Relaxed structures: CuCo2Sn2

Biaxial strain was applied to CuCo2Sn2 in the (100) plane. Positive strain is tensile. Indices refer to the conventional cell of the ordered crystal (Pmma). The atoms and the rest of the lattice relaxed, so that the only stress is the imposed one.

CuCo2Sn2 (Pmma), -0.8% biaxial strain in the (100) plane, spin-polarized, relaxed in PBEsol (GPAW):
{"group": "Pmma", "cell": {"a": 5.198, "b": 4.033, "c": 7.021}, "sites": [["Co", "2a", 0, 0, 0], ["Co", "2e", 0.25, 0, 0.6582], ["Cu", "2d", 0, 0.5, 0.5], ["Sn", "2e", 0.25, 0, 0.3038], ["Sn", "2f", 0.25, 0.5, 0.8733]]}

CuCo2Sn2 (Pmma), +0.8% biaxial strain in the (100) plane, spin-polarized, relaxed in PBEsol (GPAW):
{"group": "Pmma", "cell": {"a": 5.141, "b": 4.098, "c": 7.134}, "sites": [["Co", "2a", 0, 0, 0], ["Co", "2e", 0.25, 0, 0.6577], ["Cu", "2d", 0, 0.5, 0.5], ["Sn", "2e", 0.25, 0, 0.3039], ["Sn", "2f", 0.25, 0.5, 0.8716]]}

CuCo2Sn2 (Pmma), +1.6% biaxial strain in the (100) plane, spin-polarized, relaxed in PBEsol (GPAW):
{"group": "Pmma", "cell": {"a": 5.115, "b": 4.131, "c": 7.191}, "sites": [["Co", "2a", 0, 0, 0], ["Co", "2e", 0.25, 0, 0.6573], ["Cu", "2d", 0, 0.5, 0.5], ["Sn", "2e", 0.25, 0, 0.3039], ["Sn", "2f", 0.25, 0.5, 0.8708]]}

CuCo2Sn2 (Pmma), +1.6% biaxial strain in the (100) plane, other dimensions held, spin-polarized, relaxed in PBEsol (GPAW):
{"group": "Pmma", "cell": {"a": 5.168, "b": 4.131, "c": 7.191}, "sites": [["Co", "2a", 0, 0, 0], ["Co", "2e", 0.25, 0, 0.6578], ["Cu", "2d", 0, 0.5, 0.5], ["Sn", "2e", 0.25, 0, 0.3039], ["Sn", "2f", 0.25, 0.5, 0.8715]]}
